Relaxed structures: Pbcm CaNb2O4(100) on Fd-3m Ge(100)

1 cell of CaNb2O4(100) on 4 of Ge(100), with [001] along [001]; the film is strained by −3.0% and −4.7% in the plane and +1.9% along its normal. The learned potential PET-MAD placed the film on the substrate, for up to three pairs of terminations. DFT then relaxed up to 6 Å on each side of the interface, with the rest of the substrate held and the rest of the film rigid, and the same atoms of each slab alone.

The interface (20 Ca, 64 Ge, 8 H, 40 Nb and 80 O atoms), relaxed in r2SCAN+rVV10:
212
Lattice="4.0008 4.0008 0 -8.0016 8.0016 0 0 0 64" pbc="T T F"
H -1.188 2.007 6.574
H 1.194 2.016 6.569
H -5.189 6.008 6.574
H -2.807 6.016 6.569
H -1.188 6.008 6.574
H 1.194 6.016 6.569
H -5.189 10.009 6.574
H -2.807 10.017 6.569
Ge 0.005 2.009 7.513
Ge -3.996 6.01 7.513
Ge 0.005 6.01 7.513
Ge -3.996 10.011 7.513
Ge 0.003 0.008 8.891
Ge -3.997 4.009 8.891
Ge 0.003 4.009 8.891
Ge -3.997 8.01 8.891
Ge -1.997 4.005 10.3
Ge 2.004 4.005 10.3
Ge -5.998 8.006 10.3
Ge -1.997 8.006 10.3
Ge -2 2.005 11.721
Ge 2.001 2.005 11.721
Ge -6 6.005 11.721
Ge -2 6.005 11.721
Ge 0 2 13.137
Ge -4.001 6.001 13.137
Ge 0 6.001 13.137
Ge -4.001 10.002 13.137
Ge 0 0 14.552
Ge -4.001 4.001 14.552
Ge 0 4.001 14.552
Ge -4.001 8.002 14.552
Ge -2 4.001 15.966
Ge 2 4.001 15.966
Ge -6.001 8.002 15.966
Ge -2 8.002 15.966
Ge -2 2 17.381
Ge 2 2 17.381
Ge -6.001 6.001 17.381
Ge -2 6.001 17.381
Ge 0 2 18.796
Ge -4.001 6.001 18.796
Ge 0 6.001 18.796
Ge -4.001 10.002 18.796
Ge 0 0 20.21
Ge -4.001 4.001 20.21
Ge 0 4.001 20.21
Ge -4.001 8.002 20.21
Ge -2 4.001 21.625
Ge 2 4.001 21.625
Ge -6.001 8.002 21.625
Ge -2 8.002 21.625
Ge -2 2 23.039
Ge 2 2 23.039
Ge -6.001 6.001 23.039
Ge -2 6.001 23.039
Ge -4.001 5.999 24.36
Ge 0 1.998 24.479
Ge 0.012 5.899 24.488
Ge -4.013 10.101 24.489
Ge -3.885 4.005 25.71
Ge -4.117 7.994 25.71
Ge -0.029 0.092 26.031
Ge 0.029 3.904 26.031
Ge -2.001 7.998 26.812
Ge -2.116 3.862 27.409
Ge -5.886 8.132 27.41
Ge 2 3.998 27.571
Ge -1.79 6.144 28.347
Ge -2.213 9.85 28.349
Ge 1.183 6.002 29.016
Ge -5.185 9.994 29.016
Nb -4.002 5.995 30.305
Nb -2.002 7.995 30.311
O -4.112 4.125 31.084
O -3.892 7.863 31.084
O -5.896 5.914 31.195
O -2.108 6.075 31.195
Ca 1.167 6.788 32.37
Ca -5.173 9.197 32.37
Nb -2.975 6.965 32.808
Nb -1.028 9.024 32.808
O 0.909 1.07 33.602
O -0.914 2.913 33.602
O 2.925 3.087 33.613
O 1.071 4.896 33.612
O -3.113 5.04 33.644
O -4.892 6.948 33.644
O -1.05 7.103 33.643
O -2.954 8.884 33.643
Nb 1.036 2.952 34.395
Nb 2.96 5.032 34.395
Ca -1.034 5.015 34.543
Ca -6.971 6.971 34.543
Nb -4.003 5.994 35.377
Nb -2.002 7.994 35.377
O 1.902 2.087 36.089
O 0.126 3.863 36.079
O 3.87 4.121 36.079
O 2.094 5.897 36.089
O -2.079 6.07 36.229
O -3.88 7.871 36.242
O -0.124 8.117 36.242
O -1.925 9.917 36.229
Nb -0.002 1.991 36.951
Nb 1.998 3.992 36.952
Ca 1.033 6.957 37.735
Ca -5.039 9.033 37.737
Nb -2.96 6.95 37.913
Nb -1.044 9.038 37.915
O 0.892 1.036 38.68
O -0.894 2.949 38.675
O 2.954 3.098 38.681
O 1.042 4.89 38.678
O -3.109 5.036 38.787
O -4.896 6.951 38.785
O -1.046 7.096 38.786
O -2.958 8.892 38.783
Nb 1.041 2.948 39.551
Nb 2.956 5.036 39.55
Ca -1.039 5.03 39.728
Ca -2.969 10.958 39.729
Nb -4.002 5.994 40.514
Nb -2.001 7.994 40.513
O 1.922 2.073 41.229
O 0.12 3.873 41.227
O 3.878 4.113 41.232
O 2.076 5.915 41.226
O -2.078 6.073 41.384
O -3.881 7.876 41.379
O -0.122 8.115 41.38
O -1.923 9.914 41.38
Nb -0.002 1.991 42.097
Nb 1.998 3.992 42.098
Ca 1.033 6.957 42.881
Ca -5.039 9.033 42.884
Nb -2.96 6.95 43.059
Nb -1.044 9.038 43.061
O 0.892 1.036 43.826
O -0.894 2.949 43.821
O 2.954 3.098 43.827
O 1.042 4.89 43.824
O -3.109 5.036 43.934
O -4.896 6.951 43.931
O -1.046 7.096 43.932
O -2.958 8.892 43.929
Nb 1.041 2.948 44.697
Nb 2.956 5.036 44.697
Ca -1.039 5.03 44.875
Ca -2.969 10.958 44.875
Nb -4.002 5.994 45.66
Nb -2.001 7.994 45.659
O 1.922 2.073 46.376
O 0.12 3.873 46.373
O 3.878 4.113 46.378
O 2.076 5.915 46.372
O -2.078 6.073 46.53
O -3.881 7.876 46.525
O -0.122 8.115 46.526
O -1.923 9.914 46.526
Nb -0.002 1.991 47.243
Nb 1.998 3.992 47.244
Ca 1.033 6.957 48.027
Ca -5.039 9.033 48.03
Nb -2.96 6.95 48.206
Nb -1.044 9.038 48.207
O 0.892 1.036 48.972
O -0.894 2.949 48.967
O 2.954 3.098 48.973
O 1.042 4.89 48.971
O -3.109 5.036 49.08
O -4.896 6.951 49.077
O -1.046 7.096 49.078
O -2.958 8.892 49.076
Nb 1.041 2.948 49.844
Nb 2.956 5.036 49.843
Ca -1.039 5.03 50.021
Ca -2.969 10.958 50.021
Nb -4.002 5.994 50.806
Nb -2.001 7.994 50.805
O 1.923 2.072 51.517
O 0.12 3.874 51.534
O 3.881 4.114 51.535
O 2.08 5.916 51.516
O -2.082 6.077 51.674
O -3.884 7.879 51.654
O -0.116 8.112 51.654
O -1.919 9.911 51.672
Nb 0 1.992 52.393
Nb 2 3.994 52.392
Ca 1.037 6.961 53.178
Ca -5.037 9.034 53.181
Nb -2.961 6.955 53.32
Nb -1.041 9.036 53.32
O -0.887 2.949 54.149
O 1.048 4.885 54.149
O -3.099 5.058 54.133
O -4.906 6.931 54.134
O -1.065 7.091 54.133
O -2.936 8.898 54.135
O 0.891 1.041 54.152
O 2.957 3.107 54.152
Nb 1.036 2.963 54.993
Nb 2.97 5.029 54.992
Ca -1.12 5.115 55.173
Ca -2.88 10.873 55.179
O -0.058 0.059 56.739
O -1.921 1.924 56.743
O 1.929 2.075 56.744
O 0.064 3.939 56.742
Nb 0.003 2 57.446
Nb 2.003 4 57.446

The strained slab of Pbcm CaNb2O4(100) alone (20 Ca, 40 Nb and 80 O atoms), relaxed in r2SCAN+rVV10:
140
Lattice="4.0008 4.0008 0 -8.0016 8.0016 0 0 0 40.32" pbc="T T F"
Nb -4.004 5.988 6.59
Nb -2.003 7.988 6.59
O -2.084 6.069 7.327
O -1.923 9.908 7.327
O -3.93 7.914 7.352
O -0.077 8.062 7.352
Ca 1.091 6.893 8.874
Ca -5.099 9.082 8.874
Nb -2.967 6.951 9.044
Nb -1.04 9.025 9.044
O 0.899 1.057 9.898
O -0.907 2.915 9.898
O 2.926 3.083 9.898
O 1.067 4.889 9.897
O -3.113 5.026 9.911
O -4.895 6.949 9.911
O -1.042 7.097 9.911
O -2.965 8.879 9.911
Nb 1.033 2.95 10.685
Nb 2.961 5.022 10.685
Ca -1.038 5.021 10.844
Ca -2.97 10.954 10.844
Nb -4.004 5.988 11.645
Nb -2.004 7.988 11.646
O 1.902 2.081 12.368
O 0.124 3.859 12.363
O 3.869 4.114 12.363
O 2.091 5.892 12.367
O -2.082 6.066 12.507
O -3.884 7.868 12.515
O -0.124 8.109 12.514
O -1.925 9.91 12.507
Nb -0.004 1.986 13.232
Nb 1.997 3.987 13.233
Ca 1.032 6.951 14.016
Ca -5.041 9.028 14.019
Nb -2.962 6.944 14.195
Nb -1.046 9.032 14.196
O 0.891 1.03 14.962
O -0.896 2.943 14.957
O 2.953 3.092 14.962
O 1.04 4.884 14.96
O -3.111 5.031 15.069
O -4.897 6.945 15.066
O -1.048 7.091 15.067
O -2.96 8.886 15.065
Nb 1.039 2.942 15.833
Nb 2.955 5.03 15.832
Ca -1.04 5.024 16.01
Ca -2.97 10.952 16.01
Nb -4.004 5.988 16.796
Nb -2.002 7.988 16.794
O 1.921 2.068 17.511
O 0.118 3.868 17.509
O 3.877 4.108 17.513
O 2.075 5.909 17.508
O -2.08 6.067 17.666
O -3.883 7.871 17.66
O -0.124 8.109 17.662
O -1.925 9.909 17.662
Nb -0.004 1.986 18.379
Nb 1.997 3.987 18.38
Ca 1.032 6.951 19.163
Ca -5.041 9.028 19.165
Nb -2.962 6.944 19.341
Nb -1.046 9.032 19.342
O 0.891 1.03 20.108
O -0.896 2.943 20.103
O 2.953 3.092 20.108
O 1.04 4.884 20.106
O -3.111 5.031 20.215
O -4.897 6.945 20.212
O -1.048 7.091 20.214
O -2.96 8.886 20.211
Nb 1.039 2.942 20.979
Nb 2.955 5.03 20.978
Ca -1.04 5.024 21.156
Ca -2.97 10.952 21.156
Nb -4.004 5.988 21.942
Nb -2.002 7.988 21.941
O 1.921 2.068 22.657
O 0.118 3.868 22.655
O 3.877 4.108 22.66
O 2.075 5.909 22.654
O -2.08 6.067 22.812
O -3.883 7.871 22.806
O -0.124 8.109 22.808
O -1.925 9.909 22.808
Nb -0.004 1.986 23.525
Nb 1.997 3.987 23.526
Ca 1.032 6.951 24.309
Ca -5.041 9.028 24.311
Nb -2.962 6.944 24.487
Nb -1.046 9.032 24.488
O -0.896 2.943 25.249
O 0.891 1.03 25.254
O 2.953 3.092 25.255
O 1.04 4.884 25.252
O -3.111 5.031 25.361
O -4.897 6.945 25.358
O -1.048 7.091 25.36
O -2.96 8.886 25.357
Nb 1.039 2.942 26.125
Nb 2.955 5.03 26.124
Ca -1.04 5.024 26.302
Ca -2.97 10.952 26.302
Nb -4.004 5.988 27.088
Nb -2.002 7.988 27.087
O 1.921 2.066 27.799
O 0.119 3.868 27.816
O 3.879 4.108 27.817
O 2.078 5.91 27.798
O -3.886 7.873 27.935
O -0.117 8.107 27.936
O -2.084 6.071 27.955
O -1.92 9.905 27.953
Nb -0.002 1.987 28.674
Nb 1.998 3.988 28.674
Ca 1.036 6.955 29.46
Ca -5.039 9.029 29.462
Nb -2.963 6.95 29.602
Nb -1.043 9.03 29.601
O 0.889 1.035 30.433
O -0.889 2.943 30.43
O 2.955 3.102 30.433
O 1.046 4.879 30.43
O -3.1 5.052 30.415
O -4.908 6.925 30.415
O -1.066 7.085 30.414
O -2.937 8.893 30.416
Nb 1.034 2.957 31.274
Nb 2.968 5.023 31.273
Ca -1.122 5.109 31.454
Ca -2.881 10.867 31.46
O 1.928 2.069 33.026
O 0.062 3.934 33.024
O 3.942 4.054 33.021
O 2.078 5.919 33.025
Nb 0.002 1.994 33.727
Nb 2.002 3.995 33.727

The interface (20 Ca, 64 Ge, 8 H, 40 Nb and 80 O atoms), relaxed in r2SCAN+rVV10:
212
Lattice="4.0008 4.0008 0 -8.0016 8.0016 0 0 0 64" pbc="T T F"
H -1.188 2.007 6.533
H 1.194 2.016 6.528
H -5.189 6.008 6.533
H -2.807 6.016 6.528
H -1.188 6.008 6.533
H 1.194 6.016 6.528
H -5.189 10.009 6.533
H -2.807 10.017 6.528
Ge 0.005 2.009 7.472
Ge -3.996 6.01 7.472
Ge 0.005 6.01 7.472
Ge -3.996 10.011 7.472
Ge 0.003 0.008 8.85
Ge -3.997 4.009 8.85
Ge 0.003 4.009 8.85
Ge -3.997 8.01 8.85
Ge -1.997 4.005 10.259
Ge 2.004 4.005 10.259
Ge -5.998 8.006 10.259
Ge -1.997 8.006 10.259
Ge -2 2.005 11.68
Ge 2.001 2.005 11.68
Ge -6 6.005 11.68
Ge -2 6.005 11.68
Ge 0 2 13.096
Ge -4.001 6.001 13.096
Ge 0 6.001 13.096
Ge -4.001 10.002 13.096
Ge 0 0 14.511
Ge -4.001 4.001 14.511
Ge 0 4.001 14.511
Ge -4.001 8.002 14.511
Ge -2 4.001 15.925
Ge 2 4.001 15.925
Ge -6.001 8.002 15.925
Ge -2 8.002 15.925
Ge -2 2 17.34
Ge 2 2 17.34
Ge -6.001 6.001 17.34
Ge -2 6.001 17.34
Ge 0 2 18.754
Ge -4.001 6.001 18.754
Ge 0 6.001 18.754
Ge -4.001 10.002 18.754
Ge 0 0 20.169
Ge -4.001 4.001 20.169
Ge 0 4.001 20.169
Ge -4.001 8.002 20.169
Ge -2 4.001 21.583
Ge 2 4.001 21.583
Ge -6.001 8.002 21.583
Ge -2 8.002 21.583
Ge -2 2 22.998
Ge 2 2 22.998
Ge -6.001 6.001 22.998
Ge -2 6.001 22.998
Ge 0.016 5.891 24.358
Ge -4.009 5.967 24.428
Ge -4.019 10.08 24.369
Ge 0.003 2.012 24.511
Ge 0.134 7.856 25.749
Ge -4.178 8.067 25.724
Ge 3.921 3.957 25.932
Ge 0.077 4.053 25.969
Ge -2.04 7.945 26.857
Ge -6.082 8.195 27.347
Ge -1.948 3.776 27.374
Ge 2.029 4.011 27.534
Ge -2.82 6.022 28.133
Ge -5.418 5.87 28.158
Ge -1.263 1.981 29.035
Ge 1.45 2.016 29.026
Nb -2.063 7.649 30.305
Nb -4.128 5.696 30.402
O -3.978 7.587 31.134
O -0.189 7.77 31.121
O -2.175 5.733 31.196
O -2.07 9.542 31.214
Ca -2.002 3.502 31.925
Ca -4.288 9.726 31.94
Nb -3.095 6.645 32.865
Nb -1.117 8.651 32.868
O -1.016 2.535 33.64
O 0.998 4.521 33.612
O -7.233 8.754 33.612
O -5.221 10.741 33.641
O -3.183 4.715 33.658
O -4.972 6.515 33.717
O -1.237 6.783 33.719
O -3.045 8.572 33.663
Nb 0.882 2.637 34.36
Nb 2.883 4.638 34.359
Ca -0.072 5.592 35.182
Ca -6.163 7.679 35.182
Nb -4.066 5.594 35.381
Nb -2.16 7.688 35.385
O -0.053 3.519 36.127
O 2.001 5.574 36.127
O -6.181 9.754 36.127
O -4.235 11.701 36.127
O -2.162 5.75 36.246
O -4.066 7.527 36.246
O -0.226 7.689 36.247
O -2.003 9.592 36.248
Nb -0.073 1.593 37
Nb 1.842 3.68 36.999
Ca -2.153 3.674 37.177
Ca -4.083 9.602 37.177
Nb -3.115 6.638 37.961
Nb -1.115 8.639 37.962
O -0.994 2.518 38.676
O 0.962 4.559 38.675
O -7.193 8.719 38.678
O -5.237 10.759 38.68
O -3.192 4.717 38.832
O -4.995 6.521 38.827
O -1.236 6.759 38.828
O -3.037 8.559 38.829
Nb 0.884 2.637 39.546
Nb 2.884 4.636 39.546
Ca -0.081 5.601 40.33
Ca -6.153 7.678 40.332
Nb -4.074 5.594 40.508
Nb -2.158 7.682 40.509
O -0.072 3.535 41.273
O 1.993 5.594 41.27
O -6.161 9.744 41.275
O -4.222 11.682 41.275
O -2.16 5.741 41.38
O -4.072 7.536 41.378
O -0.223 7.682 41.382
O -2.009 9.596 41.379
Nb -0.073 1.593 42.146
Nb 1.842 3.68 42.145
Ca -2.153 3.674 42.323
Ca -4.083 9.602 42.323
Nb -3.115 6.638 43.108
Nb -1.115 8.639 43.109
O -0.994 2.518 43.822
O 0.962 4.559 43.821
O -7.193 8.719 43.824
O -5.237 10.759 43.827
O -3.192 4.717 43.979
O -4.995 6.521 43.973
O -1.236 6.759 43.975
O -3.037 8.559 43.975
Nb 0.884 2.637 44.693
Nb 2.884 4.636 44.692
Ca -0.081 5.601 45.476
Ca -6.153 7.678 45.478
Nb -4.074 5.594 45.654
Nb -2.158 7.682 45.655
O -0.072 3.535 46.419
O 1.993 5.594 46.416
O -6.161 9.744 46.421
O -4.222 11.682 46.421
O -2.16 5.741 46.527
O -4.072 7.536 46.524
O -0.223 7.682 46.528
O -2.009 9.596 46.525
Nb -0.073 1.593 47.292
Nb 1.842 3.68 47.291
Ca -2.153 3.674 47.469
Ca -4.083 9.602 47.469
Nb -3.115 6.638 48.254
Nb -1.115 8.639 48.255
O -0.994 2.518 48.968
O 0.962 4.559 48.967
O -7.193 8.719 48.97
O -5.237 10.759 48.973
O -3.192 4.717 49.125
O -4.995 6.521 49.119
O -1.236 6.759 49.121
O -3.037 8.559 49.121
Nb 0.884 2.637 49.839
Nb 2.884 4.636 49.838
Ca -0.081 5.601 50.622
Ca -6.153 7.678 50.624
Nb -4.074 5.594 50.8
Nb -2.158 7.682 50.801
O -0.066 3.534 51.561
O 1.992 5.591 51.559
O -6.161 9.747 51.562
O -4.219 11.689 51.562
O -2.172 5.743 51.671
O -4.059 7.536 51.671
O -0.217 7.696 51.671
O -2.013 9.583 51.671
Nb -0.072 1.598 52.426
Nb 1.846 3.68 52.425
Ca -2.151 3.675 52.625
Ca -4.08 9.607 52.625
Nb -3.119 6.637 53.388
Nb -1.118 8.637 53.389
O -0.984 2.516 54.123
O 2.764 2.768 54.124
O 0.972 4.564 54.123
O -5.027 6.544 54.113
O -1.21 6.725 54.108
O -7.191 8.725 54.125
O -3.237 4.749 54.194
O -3.003 8.518 54.197
Nb 0.89 2.644 54.959
Nb 2.893 4.643 54.959
Ca -0.161 5.703 55.672
Ca -6.048 7.598 55.677
O -0.043 3.627 56.72
O 1.917 5.588 56.718
O -6.171 9.674 56.722
O -4.126 11.712 56.723
Nb -0.132 1.674 57.436
Nb 1.918 3.628 57.434

The strained slab of Pbcm CaNb2O4(100) alone (20 Ca, 40 Nb and 80 O atoms), relaxed in r2SCAN+rVV10:
140
Lattice="4.0008 4.0008 0 -8.0016 8.0016 0 0 0 43.2" pbc="T T F"
O -1.447 8.876 7.39
Nb -4.169 5.62 8.65
Nb -2.139 7.576 8.662
O -2.23 5.648 9.418
O -4.043 7.518 9.411
O -0.158 7.649 9.441
Ca -2.078 3.61 10.427
Ca -3.433 10.485 10.818
Nb -1.125 8.531 11.136
Nb -3.204 6.625 11.155
O -1.054 2.391 11.897
O 0.905 4.412 11.924
O -7.308 8.536 11.908
O -5.292 10.633 11.933
O -3.22 4.676 11.989
O -5.133 6.442 11.984
O -1.316 6.675 12.014
O -3.063 8.542 11.966
Nb 0.827 2.52 12.67
Nb 2.798 4.529 12.703
Ca -0.153 5.513 13.499
Ca -6.176 7.636 13.602
Nb -4.143 5.532 13.687
Nb -2.215 7.618 13.686
O -0.121 3.429 14.418
O 1.932 5.497 14.432
O -6.24 9.688 14.444
O -4.3 11.619 14.446
O -0.285 7.616 14.548
O -2.232 5.677 14.554
O -4.124 7.468 14.56
O -2.073 9.525 14.56
Nb -0.141 1.52 15.313
Nb 1.775 3.607 15.312
Ca -2.22 3.601 15.49
Ca -4.15 9.529 15.49
Nb -3.182 6.565 16.274
Nb -1.183 8.566 16.276
O -1.062 2.445 16.989
O 0.895 4.486 16.988
O -7.261 8.646 16.991
O -5.304 10.687 16.994
O -3.26 4.644 17.146
O -5.062 6.448 17.14
O -1.303 6.686 17.142
O -3.105 8.486 17.142
Nb 0.817 2.564 17.86
Nb 2.817 4.564 17.859
Ca -0.148 5.528 18.643
Ca -6.221 7.605 18.645
Nb -4.141 5.521 18.821
Nb -2.225 7.609 18.822
O -0.139 3.462 19.586
O 1.926 5.521 19.583
O -6.228 9.671 19.588
O -4.29 11.61 19.588
O -2.228 5.668 19.694
O -4.139 7.463 19.691
O -0.29 7.609 19.695
O -2.076 9.523 19.692
Nb -0.141 1.52 20.459
Nb 1.775 3.607 20.458
Ca -2.22 3.601 20.636
Ca -4.15 9.529 20.636
Nb -3.182 6.565 21.421
Nb -1.183 8.566 21.422
O -1.062 2.445 22.135
O 0.895 4.486 22.134
O -7.261 8.646 22.137
O -5.304 10.687 22.14
O -3.26 4.644 22.292
O -5.062 6.448 22.286
O -1.303 6.686 22.288
O -3.105 8.486 22.288
Nb 0.817 2.564 23.006
Nb 2.817 4.564 23.005
Ca -0.148 5.528 23.789
Ca -6.221 7.605 23.791
Nb -4.141 5.521 23.967
Nb -2.225 7.609 23.968
O -0.139 3.462 24.732
O 1.926 5.521 24.729
O -6.228 9.671 24.735
O -4.29 11.61 24.734
O -2.228 5.668 24.84
O -4.139 7.463 24.837
O -0.29 7.609 24.841
O -2.076 9.523 24.839
Nb -0.141 1.52 25.605
Nb 1.775 3.607 25.604
Ca -2.22 3.601 25.782
Ca -4.15 9.529 25.783
Nb -3.182 6.565 26.567
Nb -1.183 8.566 26.568
O -1.062 2.445 27.281
O 0.895 4.486 27.28
O -7.261 8.646 27.283
O -5.304 10.687 27.286
O -3.26 4.644 27.438
O -5.062 6.448 27.433
O -1.303 6.686 27.434
O -3.105 8.486 27.434
Nb 0.817 2.564 28.152
Nb 2.817 4.564 28.151
Ca -0.148 5.528 28.935
Ca -6.221 7.605 28.938
Nb -4.141 5.521 29.113
Nb -2.225 7.609 29.115
O -0.133 3.462 29.874
O 1.925 5.519 29.872
O -6.229 9.674 29.875
O -4.286 11.616 29.875
O -2.239 5.67 29.985
O -4.126 7.463 29.984
O -0.284 7.623 29.984
O -2.08 9.51 29.984
Nb -0.139 1.525 30.739
Nb 1.778 3.607 30.738
Ca -2.218 3.602 30.938
Ca -4.148 9.534 30.939
Nb -3.186 6.564 31.701
Nb -1.185 8.564 31.702
O -1.051 2.443 32.436
O 0.904 4.491 32.436
O -5.094 6.471 32.426
O -1.277 6.652 32.421
O -7.258 8.652 32.438
O -5.305 10.697 32.437
O -3.304 4.676 32.507
O -3.071 8.446 32.51
Nb 0.823 2.571 33.272
Nb 2.826 4.57 33.272
Ca -0.228 5.63 33.986
Ca -6.115 7.526 33.99
O -0.11 3.555 35.033
O 1.85 5.515 35.031
O -6.238 9.601 35.035
O -4.193 11.639 35.036
Nb -0.199 1.601 35.75
Nb 1.851 3.555 35.747
